Relaxed point defects in Na2BeSiO4 (Pca21)

Each is one defect in a periodic cell, named by the atoms that it adds and removes. Nearby atoms may have rearranged, and its site needn't be the most stable one. Unless it was free, the lattice is the bulk crystal's, which may come from another functional.

One O vacancy (Be16Na32O63Si16, charge +2), loosely relaxed in r2SCAN:
127
Lattice="0 -9.7956 0 -9.8379 0 0 0 0 -13.8164" pbc="T T T"
Na -9.75 -9.689 -13.78
Be -2.234 -7.373 -13.758
Na -9.799 -4.717 -13.763
Na -4.868 -0.074 -13.792
Be -7.211 -7.266 -13.745
Be -2.302 -2.521 -13.704
Be -7.192 -2.42 -13.705
O -5.742 -7.858 -13.29
O -0.821 -6.711 -13.22
O -5.795 -3.125 -13.191
O -0.865 -1.867 -13.193
O -3.194 -7.695 -12.487
O -3.218 -2.998 -12.455
O -8.107 -6.852 -12.442
O -8.137 -2.047 -12.44
Na -2.238 -0.131 -12.18
Na -7.149 -9.637 -12.113
Si -4.751 -7.436 -12.055
Si -9.654 -7.187 -12.014
Na -2.308 -5.128 -11.967
Na -7.187 -4.711 -12.002
Si -4.756 -2.644 -12.012
Si -9.685 -2.323 -11.991
O -5.027 -1.051 -11.758
O -0.063 -8.778 -11.736
O -5.023 -5.864 -11.704
O -0.145 -3.898 -11.673
O -5.078 -8.347 -10.745
O -0.147 -6.359 -10.641
O -5.039 -3.456 -10.609
O -0.118 -1.444 -10.649
Be -9.646 -9.65 -10.377
Be -4.724 -0.136 -10.433
Na -2.248 -7.56 -10.319
Na -7.16 -7.223 -10.302
Be -4.816 -5.056 -10.298
Be -9.753 -4.774 -10.318
Na -2.255 -2.588 -10.265
Na -7.134 -2.262 -10.306
O -3.153 -0.403 -10.044
O -8.083 -9.337 -9.895
O -3.325 -5.519 -9.684
O -8.246 -4.358 -9.747
O -0.839 -9.194 -9.19
O -5.924 -5.526 -9.151
O -5.695 -0.572 -9.196
O -0.983 -4.334 -9.144
Si -7.106 -9.765 -8.666
Na -9.638 -2.52 -8.681
Si -2.276 -0.027 -8.732
Na -4.774 -7.381 -8.646
Na -9.794 -7.28 -8.517
Si -2.324 -4.999 -8.507
Si -7.299 -4.907 -8.544
Na -4.876 -2.541 -8.498
O -3.025 -8.64 -7.9
O -1.961 -1.356 -7.833
O -7.812 -1.188 -7.84
O -6.771 -8.495 -7.687
O -8.058 -6.082 -7.675
O -3.053 -3.845 -7.602
O -1.816 -6.218 -7.517
O -6.887 -3.696 -7.521
Na -9.74 -0.303 -7.349
Na -4.831 -9.611 -7.04
Na -4.962 -4.909 -7.001
Na -0.013 -4.886 -6.97
Be -2.722 -2.417 -6.857
Be -2.614 -7.488 -6.83
Be -7.554 -7.374 -6.797
Be -7.573 -2.395 -6.805
O -4.185 -1.828 -6.36
O -4.027 -6.824 -6.273
O -9.144 -2.8 -6.327
O -8.934 -8.194 -6.179
O -1.724 -8.208 -5.595
O -6.635 -6.91 -5.529
O -1.842 -2.613 -5.466
O -6.709 -2.055 -5.464
Na -7.144 -9.571 -5.273
Na -2.795 -4.922 -5.329
Na -7.177 -4.573 -5.257
Si -0.24 -8.594 -5.144
Si -5.08 -7.241 -5.097
Si -5.126 -2.328 -5.12
Si -0.292 -2.307 -5.144
Na -2.867 -0.345 -5.015
O -4.846 -3.921 -4.862
O -0.078 -0.597 -4.943
O -4.877 -8.843 -4.831
O -4.773 -6.368 -3.752
O -9.756 -3.136 -3.772
O -4.778 -1.48 -3.758
O -9.831 -8.311 -3.577
Be -5.06 -4.77 -3.451
Be -5.035 -9.669 -3.418
Na -2.58 -7.437 -3.391
Na -7.653 -7.212 -3.373
Na -2.725 -2.61 -3.267
Na -7.54 -2.262 -3.286
O -1.688 -5.155 -3.154
Be -0.249 -4.561 -3.167
Be -0.163 -0.098 -3.143
O -6.6 -4.376 -3.012
O -6.543 -9.274 -2.9
O -1.603 -0.633 -2.806
O -8.99 -5.345 -2.424
O -3.918 -9.199 -2.322
O -4.046 -4.298 -2.266
O -8.852 -0.62 -2.254
Si -2.621 -4.915 -1.792
Si -7.562 -4.791 -1.775
Si -7.491 -9.723 -1.658
Na -5.031 -7.339 -1.682
Na -5.042 -2.412 -1.571
Si -2.606 -0.079 -1.637
Na -0.076 -7.283 -1.545
Na -0.128 -2.357 -1.506
O -2.912 -6.294 -0.997
O -6.887 -5.993 -0.927
O -1.843 -3.788 -0.907
O -7.977 -3.505 -0.869
O -1.825 -8.745 -0.767
O -7.98 -8.439 -0.787
O -6.761 -1.066 -0.756
O -3.093 -1.345 -0.73
Na -4.898 -5.075 -0.063

One O vacancy (Be16Na32O63Si16, charge +1, atomic moments summing to 0.3 μB), loosely relaxed in r2SCAN:
127
Lattice="0 -9.7956 0 -9.8379 0 0 0 0 -13.8164" pbc="T T T"
Na -9.749 -9.707 -13.797
Na -9.809 -4.731 -13.814
Na -4.88 -0.069 -13.794
Be -2.242 -7.368 -13.746
Be -7.204 -7.26 -13.735
Be -2.313 -2.511 -13.674
Be -7.183 -2.394 -13.72
O -5.734 -7.858 -13.282
O -0.813 -6.726 -13.213
O -5.781 -3.092 -13.193
O -0.866 -1.859 -13.182
O -3.19 -7.678 -12.459
O -8.128 -2.008 -12.457
O -8.097 -6.882 -12.418
O -3.216 -2.949 -12.398
Na -2.23 -0.108 -12.202
Na -7.162 -9.601 -12.119
Si -4.752 -7.419 -12.048
Si -9.649 -7.204 -12.008
Na -2.288 -5.092 -11.995
Na -7.199 -4.707 -12.032
Si -4.765 -2.612 -11.997
Si -9.667 -2.325 -12.002
O -5.054 -1.022 -11.752
O -0.061 -8.797 -11.73
O -5.041 -5.847 -11.709
O -0.091 -3.912 -11.712
O -5.086 -8.323 -10.734
O -0.142 -6.369 -10.641
O -5.078 -3.434 -10.609
O -0.088 -1.475 -10.636
Be -9.63 -9.675 -10.37
Be -4.719 -0.114 -10.435
Na -2.254 -7.538 -10.298
Na -7.172 -7.215 -10.269
Be -4.823 -5.035 -10.303
Be -9.742 -4.777 -10.332
Na -2.241 -2.56 -10.25
Na -7.164 -2.242 -10.314
O -3.135 -0.368 -10.088
O -8.061 -9.359 -9.906
O -8.235 -4.361 -9.759
O -3.33 -5.484 -9.718
O -0.817 -9.219 -9.178
O -0.996 -4.321 -9.199
O -5.666 -0.573 -9.191
O -5.915 -5.505 -9.146
Si -2.274 -0.03 -8.754
Si -7.084 -9.772 -8.669
Na -4.774 -7.363 -8.639
Na -9.62 -2.581 -8.649
Na -9.791 -7.29 -8.522
Si -2.314 -4.993 -8.533
Si -7.305 -4.911 -8.542
Na -4.913 -2.573 -8.482
O -3.031 -8.641 -7.935
O -2 -1.374 -7.873
O -7.784 -1.193 -7.844
O -6.746 -8.495 -7.708
O -8.053 -6.119 -7.724
O -1.812 -6.251 -7.604
O -3.043 -3.863 -7.598
O -6.91 -3.709 -7.505
Na -9.745 -0.364 -7.317
Na -4.81 -9.619 -7.038
Na -4.974 -4.907 -6.964
Be -2.597 -7.491 -6.866
Be -2.731 -2.424 -6.861
Be -7.538 -7.381 -6.814
Be -7.59 -2.401 -6.788
Na -9.83 -5.049 -6.717
O -9.165 -2.748 -6.35
O -4.207 -1.845 -6.364
O -3.991 -6.824 -6.282
O -8.894 -8.232 -6.179
O -1.711 -8.235 -5.651
O -6.592 -6.905 -5.576
O -1.852 -2.564 -5.473
O -6.719 -2.072 -5.444
Na -7.14 -9.585 -5.269
Na -2.719 -4.927 -5.31
Si -0.231 -8.565 -5.152
Na -7.264 -4.6 -5.219
Si -5.052 -7.239 -5.109
Si -5.133 -2.337 -5.108
Si -0.292 -2.308 -5.132
Na -2.847 -0.356 -4.998
O -0.077 -0.586 -4.919
O -4.858 -8.842 -4.839
O -4.831 -3.923 -4.842
O -4.751 -6.372 -3.761
O -4.78 -1.471 -3.757
O -9.771 -3.094 -3.747
O -0.029 -8.319 -3.571
Na -7.774 -7.125 -3.523
Be -5.04 -9.657 -3.423
Na -2.534 -7.406 -3.405
Be -5.056 -4.777 -3.441
Be -0.185 -4.705 -3.401
Na -2.7 -2.645 -3.291
Na -7.578 -2.289 -3.26
Be -0.178 -0.117 -3.163
O -1.698 -5.14 -3.093
O -6.598 -4.402 -2.994
O -6.562 -9.245 -2.928
O -1.622 -0.639 -2.791
O -3.935 -9.193 -2.311
O -9.007 -5.337 -2.345
O -4.059 -4.301 -2.24
O -8.868 -0.61 -2.236
Si -2.627 -4.91 -1.756
Si -7.571 -4.792 -1.754
Si -7.497 -9.704 -1.678
Na -5.058 -7.323 -1.699
Na -0.079 -7.283 -1.551
Na -5.036 -2.404 -1.583
Si -2.623 -0.078 -1.629
Na -0.15 -2.42 -1.543
O -2.934 -6.292 -0.958
O -6.881 -5.96 -0.864
O -7.954 -3.482 -0.861
O -7.973 -8.431 -0.78
O -1.9 -3.793 -0.818
O -6.75 -1.046 -0.783
O -1.841 -8.747 -0.749
O -3.107 -1.333 -0.703
Na -4.897 -5.049 -0.058

One Na vacancy (Be16Na31O64Si16, charge -1), relaxed in r2SCAN:
127
Lattice="0 -9.7956 0 -9.8379 0 0 0 0 -13.8164" pbc="T T T"
Na -4.906 -0.124 -13.762
Be -7.162 -7.282 -13.738
Be -2.281 -7.331 -13.742
Be -2.285 -2.499 -13.705
Be -7.191 -2.421 -13.749
O -5.736 -7.929 -13.212
O -0.846 -6.714 -13.198
O -5.762 -3.063 -13.23
O -0.851 -1.893 -13.199
Na -1.9 -9.772 -12.553
O -8.112 -6.906 -12.454
Na -7.669 -9.569 -12.403
O -3.182 -7.702 -12.429
O -3.225 -2.959 -12.449
O -8.099 -2.094 -12.449
Na -7.234 -4.688 -12.075
Si -4.742 -7.466 -12
Si -9.663 -7.202 -12.015
Na -2.272 -5.103 -12.042
Si -4.762 -2.607 -12.012
Si -9.656 -2.333 -12.028
O -0.073 -8.775 -11.69
O -5.077 -5.891 -11.707
O -0.11 -3.92 -11.725
O -5.047 -1.035 -11.698
O -0.074 -1.47 -10.658
O -4.993 -8.33 -10.638
O -0.117 -6.351 -10.642
O -5.083 -3.456 -10.647
Na -2.2 -2.538 -10.366
Be -4.766 -0.147 -10.359
Be -9.688 -9.661 -10.339
Na -2.24 -7.583 -10.282
Na -7.116 -7.225 -10.316
Be -4.809 -5.043 -10.341
Be -9.706 -4.755 -10.346
Na -7.134 -2.197 -10.328
O -8.151 -9.299 -9.852
O -3.267 -5.425 -9.863
O -8.179 -4.363 -9.834
O -3.247 -0.529 -9.831
O -5.853 -5.507 -9.152
O -0.937 -4.288 -9.186
O -0.899 -9.223 -9.149
O -5.812 -0.58 -9.141
Si -7.204 -9.728 -8.602
Si -2.312 -4.964 -8.628
Si -7.227 -4.826 -8.598
Na -4.786 -2.481 -8.555
Si -2.29 -0.085 -8.601
Na -4.786 -7.39 -8.535
Na -9.708 -7.313 -8.541
Na -9.694 -2.424 -8.548
O -3.028 -8.737 -7.694
O -6.801 -8.421 -7.706
O -1.88 -6.26 -7.726
O -7.979 -5.952 -7.68
O -3.061 -3.838 -7.715
O -6.789 -3.539 -7.687
O -1.864 -1.378 -7.694
O -7.953 -1.069 -7.696
Na -4.955 -9.704 -6.939
Na -0.077 -4.986 -6.928
Na -4.97 -4.799 -6.937
Na -0.034 -0.102 -6.944
Be -2.643 -7.399 -6.815
Be -7.566 -7.295 -6.798
Be -2.643 -2.519 -6.813
Be -7.556 -2.392 -6.796
O -9.005 -7.939 -6.29
O -4.089 -6.758 -6.321
O -8.994 -3.043 -6.291
O -4.078 -1.868 -6.307
O -1.731 -7.751 -5.508
O -6.638 -6.929 -5.502
O -1.725 -2.931 -5.524
O -6.638 -2.004 -5.499
Na -2.679 -5.091 -5.183
Na -7.575 -4.744 -5.218
Na -2.627 -0.176 -5.165
Na -7.578 -9.632 -5.147
Si -0.176 -7.458 -5.091
Si -5.078 -7.235 -5.104
Si -0.182 -2.581 -5.098
Si -5.083 -2.332 -5.1
O -9.799 -0.979 -4.852
O -4.788 -8.821 -4.838
O -9.725 -5.873 -4.813
O -4.829 -3.924 -4.83
O -9.726 -8.315 -3.731
O -4.753 -6.38 -3.747
O -9.708 -3.411 -3.722
O -4.748 -1.485 -3.743
Be -5.038 -9.672 -3.451
Be -5.084 -4.784 -3.454
Be -0.161 -5.023 -3.424
Be -0.137 -0.128 -3.449
Na -2.631 -7.488 -3.295
Na -7.621 -7.198 -3.336
Na -2.641 -2.62 -3.343
Na -7.606 -2.336 -3.323
O -6.558 -9.303 -2.977
O -1.726 -5.332 -3.008
O -6.65 -4.478 -3.02
O -1.657 -0.509 -2.916
O -8.861 -0.594 -2.378
O -3.998 -9.205 -2.285
O -4.064 -4.286 -2.269
O -8.978 -5.536 -2.233
Si -7.526 -9.742 -1.729
Si -7.573 -4.864 -1.732
Si -2.655 -4.916 -1.738
Si -2.617 -0.037 -1.686
Na -5.044 -7.333 -1.631
Na -4.999 -2.368 -1.605
Na -0.128 -2.309 -1.554
Na -0.022 -7.604 -1.469
O -1.897 -3.76 -0.878
O -7.959 -3.536 -0.867
O -1.923 -8.653 -0.816
O -7.867 -8.431 -0.835
O -3.044 -6.208 -0.822
O -6.785 -5.965 -0.823
O -6.791 -1.093 -0.825
O -3.04 -1.305 -0.742
Na -0.008 -4.751 -0.079
Na -4.883 -5.021 -0.014

One Be vacancy (Be15Na32O64Si16, charge -2), loosely relaxed in r2SCAN:
127
Lattice="0 -9.7956 0 -9.8379 0 0 0 0 -13.8164" pbc="T T T"
Be -2.271 -7.401 -13.694
Be -7.187 -7.299 -13.72
Be -2.258 -2.521 -13.702
Be -7.208 -2.403 -13.71
O -5.746 -7.954 -13.233
O -0.821 -6.752 -13.204
O -5.754 -3.04 -13.218
O -0.842 -1.826 -13.231
O -3.188 -7.763 -12.403
O -8.099 -6.937 -12.412
O -3.169 -2.965 -12.43
O -8.14 -2.012 -12.428
Na -7.154 -9.61 -12.088
Na -2.269 -5.102 -12.073
Na -7.154 -4.773 -12.067
Na -2.296 -0.177 -12.097
Si -4.756 -7.473 -12.015
Si -9.655 -7.227 -11.993
Si -4.709 -2.588 -12.04
Si -9.697 -2.326 -12.022
O -5.035 -5.883 -11.772
O -0.163 -3.911 -11.768
O -4.888 -0.982 -11.809
O -0.131 -8.807 -11.73
O -5.071 -8.339 -10.669
O -5.04 -3.423 -10.677
O -0.192 -1.482 -10.666
O -0.111 -6.362 -10.641
Be -9.7 -9.685 -10.357
Be -4.825 -5.036 -10.378
Be -9.717 -4.747 -10.368
Na -7.134 -2.3 -10.362
Be -4.746 -0.151 -10.391
Na -2.188 -7.511 -10.199
Na -2.259 -2.583 -10.212
O -8.145 -9.399 -9.964
Na -7.2 -7.265 -10.043
O -8.197 -4.233 -9.965
O -3.303 -5.442 -9.884
O -3.216 -0.449 -9.849
O -5.825 -0.755 -9.365
O -5.931 -5.477 -9.265
O -0.877 -9.198 -9.168
O -0.98 -4.308 -9.218
Si -7.298 -4.763 -8.687
Si -7.147 -0.031 -8.733
Si -2.359 -4.968 -8.644
Na -9.639 -2.5 -8.603
Si -2.251 -0.058 -8.59
Na -4.859 -7.344 -8.509
Na -4.821 -2.506 -8.539
Na -9.581 -7.381 -8.359
O -6.649 -8.564 -7.904
O -8.175 -5.761 -7.829
O -3.116 -3.8 -7.79
O -6.757 -3.507 -7.774
O -1.834 -1.406 -7.76
O -7.93 -1.144 -7.826
O -1.965 -6.246 -7.716
O -2.988 -8.752 -7.636
Na -4.93 -9.645 -6.875
Na -0.197 -4.977 -6.915
Na -5.03 -4.778 -6.898
Na -9.796 -0.308 -6.933
Be -2.734 -7.354 -6.767
Be -2.618 -2.535 -6.846
Be -7.501 -2.387 -6.85
O -9.421 -8.109 -6.287
O -4.202 -6.749 -6.346
O -8.943 -3.027 -6.284
O -3.971 -1.799 -6.273
Na -7.415 -8.814 -5.821
Na -7.745 -5.12 -5.635
O -1.676 -3.064 -5.617
O -6.539 -1.962 -5.619
O -1.983 -7.571 -5.347
Na -2.601 -0.067 -5.175
Si -0.37 -7.492 -5.062
O -6.594 -6.87 -5.124
Na -2.65 -5.221 -5.06
Si -0.179 -2.63 -5.116
Si -5.028 -2.28 -5.113
Si -5.038 -7.163 -4.984
O -9.773 -5.922 -4.798
O -4.714 -3.852 -4.796
O -0.061 -1.038 -4.805
O -4.713 -8.76 -4.74
O -0.107 -8.329 -3.659
O -4.495 -6.277 -3.7
O -9.713 -3.448 -3.735
O -4.782 -1.439 -3.731
Na -7.604 -2.222 -3.59
Na -2.687 -2.632 -3.451
Be -5.038 -9.64 -3.423
Be -0.094 -5.046 -3.44
Be -4.961 -4.717 -3.421
Be -0.188 -0.157 -3.434
Na -7.794 -7.279 -3.333
Na -2.629 -7.524 -3.161
O -6.538 -9.248 -2.883
O -1.594 -5.418 -2.866
O -6.465 -4.307 -2.859
O -1.68 -0.609 -2.855
O -8.847 -5.492 -2.286
O -8.898 -0.596 -2.306
O -3.994 -9.218 -2.199
O -3.914 -4.227 -2.226
Si -7.536 -9.73 -1.706
Na -5.081 -7.314 -1.685
Si -2.567 -4.944 -1.664
Si -7.484 -4.813 -1.705
Na -0.103 -2.48 -1.652
Na -5.105 -2.424 -1.67
Na -0.15 -7.335 -1.594
Si -2.628 -0.108 -1.64
O -1.872 -8.743 -0.763
O -7.984 -8.428 -0.808
O -3.024 -6.25 -0.782
O -6.774 -5.967 -0.784
O -1.804 -3.83 -0.756
O -7.963 -3.551 -0.774
O -6.822 -1.064 -0.769
O -3.078 -1.378 -0.722
Na -4.846 -4.99 -0.051
Na -4.899 -0.105 -0.069
Na -9.772 -9.687 -0.019
Na -9.745 -4.812 -0.026

One Be vacancy (Be15Na32O64Si16, charge -1, atomic moments summing to 0.8 μB), loosely relaxed in r2SCAN:
127
Lattice="0 -9.7956 0 -9.8379 0 0 0 0 -13.8164" pbc="T T T"
Be -2.282 -7.395 -13.696
Be -7.192 -7.3 -13.735
Be -2.265 -2.511 -13.702
Be -7.199 -2.396 -13.713
O -5.753 -7.948 -13.235
O -0.84 -6.738 -13.191
O -5.749 -3.042 -13.215
O -0.835 -1.836 -13.232
O -3.202 -7.763 -12.408
O -8.108 -6.935 -12.435
O -3.17 -2.927 -12.414
O -8.127 -2.003 -12.428
Na -7.171 -9.596 -12.103
Na -2.272 -5.081 -12.069
Na -7.183 -4.745 -12.098
Na -2.286 -0.176 -12.119
Si -4.765 -7.467 -12.016
Si -9.659 -7.217 -11.996
Si -4.719 -2.585 -12.025
Si -9.683 -2.319 -12.02
O -5.052 -5.88 -11.758
O -0.146 -3.904 -11.754
O -4.952 -0.985 -11.776
O -0.13 -8.799 -11.724
O -5.083 -8.331 -10.667
O -5.041 -3.423 -10.661
O -0.17 -1.467 -10.664
O -0.088 -6.362 -10.63
Be -9.695 -9.671 -10.353
Be -4.815 -5.033 -10.371
Be -9.708 -4.747 -10.363
Be -4.75 -0.13 -10.388
Na -7.12 -2.272 -10.343
Na -2.184 -7.519 -10.221
Na -2.242 -2.578 -10.22
Na -7.198 -7.214 -10.144
O -8.136 -9.349 -9.937
O -3.288 -5.443 -9.884
O -8.184 -4.245 -9.935
O -3.212 -0.435 -9.878
O -5.811 -0.693 -9.291
O -0.87 -9.195 -9.154
O -5.905 -5.475 -9.23
O -0.96 -4.312 -9.206
Si -7.262 -4.743 -8.669
Si -7.173 -0.009 -8.697
Si -2.342 -4.975 -8.644
Na -9.647 -2.489 -8.601
Si -2.257 -0.059 -8.609
Na -4.864 -7.361 -8.521
Na -4.794 -2.495 -8.542
Na -9.569 -7.37 -8.369
O -6.68 -8.558 -7.813
O -8.127 -5.762 -7.794
O -3.097 -3.819 -7.775
O -6.743 -3.483 -7.758
O -1.852 -1.407 -7.774
O -7.957 -1.133 -7.818
O -2.999 -8.75 -7.662
O -1.941 -6.256 -7.717
Na -9.824 -0.278 -6.958
Na -4.915 -9.69 -6.922
Na -0.179 -4.97 -6.91
Na -5.006 -4.781 -6.938
Be -2.709 -7.375 -6.8
Be -2.618 -2.537 -6.849
Be -7.51 -2.37 -6.838
O -9.322 -8.101 -6.257
O -4.181 -6.757 -6.347
O -8.934 -3.031 -6.272
O -3.984 -1.823 -6.281
Na -7.384 -9.105 -5.608
Na -7.71 -5.045 -5.557
O -1.678 -3.033 -5.609
O -6.552 -1.898 -5.612
O -1.918 -7.638 -5.398
O -6.615 -6.919 -5.162
Na -2.597 -0.124 -5.167
Na -2.662 -5.178 -5.115
Si -0.175 -2.613 -5.113
Si -5.045 -2.285 -5.122
Si -0.323 -7.487 -5.039
Si -5.033 -7.216 -5.027
O -4.721 -8.801 -4.777
O -9.765 -5.914 -4.8
O -4.785 -3.874 -4.828
O -0.037 -1.015 -4.819
O -4.604 -6.31 -3.721
O -9.724 -3.435 -3.731
O -4.767 -1.464 -3.733
O -0.06 -8.321 -3.649
Na -7.603 -2.257 -3.56
Be -5.032 -9.667 -3.428
Be -0.119 -5.031 -3.434
Be -5.017 -4.716 -3.44
Na -2.669 -2.635 -3.419
Be -0.175 -0.157 -3.429
Na -7.758 -7.266 -3.277
Na -2.643 -7.525 -3.19
O -6.547 -9.27 -2.926
O -1.638 -5.406 -2.909
O -6.528 -4.34 -2.908
O -1.675 -0.592 -2.866
O -8.892 -5.484 -2.27
O -3.959 -4.255 -2.256
O -8.893 -0.611 -2.312
O -3.994 -9.218 -2.222
Si -7.529 -9.742 -1.722
Na -5.072 -7.328 -1.661
Si -2.599 -4.946 -1.685
Si -7.513 -4.816 -1.708
Na -5.08 -2.418 -1.651
Na -0.151 -7.337 -1.575
Na -0.105 -2.48 -1.641
Si -2.626 -0.097 -1.648
O -1.874 -8.733 -0.77
O -7.971 -8.433 -0.834
O -3.037 -6.256 -0.802
O -6.783 -5.975 -0.812
O -1.844 -3.825 -0.777
O -7.957 -3.548 -0.774
O -6.805 -1.069 -0.787
O -3.075 -1.367 -0.729
Na -9.768 -9.685 -0.022
Na -4.868 -5.003 -0.044
Na -9.77 -4.791 -0.022
Na -4.893 -0.107 -0.046

One Si vacancy (Be16Na32O64Si15, charge -4), loosely relaxed in r2SCAN:
127
Lattice="0 -9.7956 0 -9.8379 0 0 0 0 -13.8164" pbc="T T T"
Na -9.72 -9.728 -13.762
Be -2.178 -7.378 -13.763
Be -2.295 -2.471 -13.785
Be -7.094 -7.347 -13.706
O -8.612 -3.195 -13.665
Be -7.365 -2.219 -13.46
O -5.637 -8.087 -13.155
O -0.747 -6.803 -13.211
O -0.945 -1.786 -13.168
O -5.944 -3.032 -13.088
O -3.299 -2.993 -12.563
O -3.094 -7.696 -12.424
Na -7.301 -4.884 -12.399
O -8.057 -7.134 -12.293
Na -2.263 -5.125 -12.197
Si -9.532 -2.394 -12.237
O -8.078 -1.497 -12.215
Na -2.298 -0.161 -12.179
Na -7.139 -9.386 -11.977
Si -4.662 -7.483 -12.016
Si -9.645 -7.283 -11.968
Si -4.788 -2.596 -12.025
O -4.952 -0.988 -11.759
O -0.23 -8.83 -11.681
O -4.998 -5.906 -11.727
O -0.211 -3.906 -11.688
O -0.128 -1.543 -10.702
O -4.916 -8.318 -10.618
O -0.139 -6.376 -10.643
O -4.999 -3.412 -10.622
Na -2.076 -2.687 -10.536
Be -9.721 -9.777 -10.405
Be -4.742 -5.013 -10.377
Be -9.696 -4.758 -10.393
Be -4.735 -0.151 -10.378
Na -2.181 -7.522 -10.255
Na -7.184 -2.291 -10.298
Na -7.082 -7.142 -10.228
O -8.108 -4.452 -9.99
O -8.196 -9.214 -9.853
O -3.182 -5.36 -9.926
O -3.228 -0.583 -9.894
O -0.907 -9.232 -9.171
O -5.769 -5.48 -9.169
O -5.847 -0.581 -9.231
O -0.853 -4.313 -9.12
Si -7.219 -9.697 -8.652
Si -7.194 -4.827 -8.7
Si -2.29 -0.113 -8.653
Na -9.656 -7.365 -8.586
Si -2.266 -4.967 -8.638
Na -4.737 -2.459 -8.573
Na -9.71 -2.369 -8.594
Na -4.764 -7.367 -8.527
O -3.082 -8.767 -7.787
O -6.759 -8.401 -7.765
O -1.869 -6.317 -7.801
O -7.956 -5.978 -7.829
O -6.827 -3.497 -7.839
O -1.832 -1.396 -7.772
O -7.97 -1.037 -7.761
O -3.04 -3.878 -7.705
Na -9.814 -4.973 -6.991
Na -5.028 -9.681 -6.919
Be -2.627 -7.449 -6.871
Na -5.071 -4.794 -6.86
Be -2.615 -2.489 -6.862
Be -7.526 -2.362 -6.859
Na -0.041 -0.065 -6.945
Be -7.523 -7.25 -6.829
O -4.014 -1.784 -6.419
O -8.935 -7.915 -6.309
O -4.025 -6.753 -6.344
O -8.964 -2.981 -6.325
O -1.686 -7.91 -5.655
O -6.508 -1.957 -5.686
O -6.571 -6.756 -5.636
O -1.694 -2.829 -5.607
Na -2.581 -5.021 -5.346
Si -0.178 -7.467 -5.151
Si -4.994 -2.28 -5.18
Na -2.656 -0.213 -5.15
Si -5.073 -7.156 -5.132
Si -0.16 -2.526 -5.124
Na -7.615 -9.743 -4.917
O -4.87 -8.753 -4.864
O -0.087 -5.861 -4.943
Na -7.851 -4.477 -4.852
O -4.522 -3.81 -4.89
O -9.78 -0.93 -4.868
O -4.642 -1.363 -3.872
O -9.798 -8.309 -3.782
O -4.723 -6.335 -3.779
O -9.795 -3.406 -3.795
Be -5.03 -9.61 -3.473
Be -5.067 -4.68 -3.511
Be -0.188 -0.106 -3.464
Na -2.596 -7.411 -3.359
Be -0.303 -5.032 -3.423
Na -2.668 -2.693 -3.406
O -1.938 -5.192 -3.175
O -6.48 -4.269 -3.249
O -1.707 -0.515 -2.982
O -6.542 -9.345 -2.911
Na -7.32 -6.451 -2.878
O -3.968 -9.111 -2.313
O -9.316 -5.53 -2.276
O -9.001 -0.498 -2.282
O -4.109 -4.25 -2.166
Na -5.519 -2.523 -2.104
Si -2.672 -4.875 -1.767
Na -0.021 -2.518 -1.696
Si -7.557 -0.007 -1.728
Si -2.625 -0.035 -1.725
Na -9.746 -7.528 -1.63
Na -4.977 -7.232 -1.571
Na -7.671 -4.318 -1.514
O -1.873 -3.742 -0.906
O -6.898 -1.233 -0.879
O -1.827 -8.71 -0.837
O -2.919 -6.209 -0.84
O -3.084 -1.291 -0.802
O -7.873 -8.566 -0.709
O -6.719 -6.083 -0.612
Na -0.038 -4.915 -0.204
Na -4.943 -4.892 -0.082
Na -5.002 -0.268 -0.14
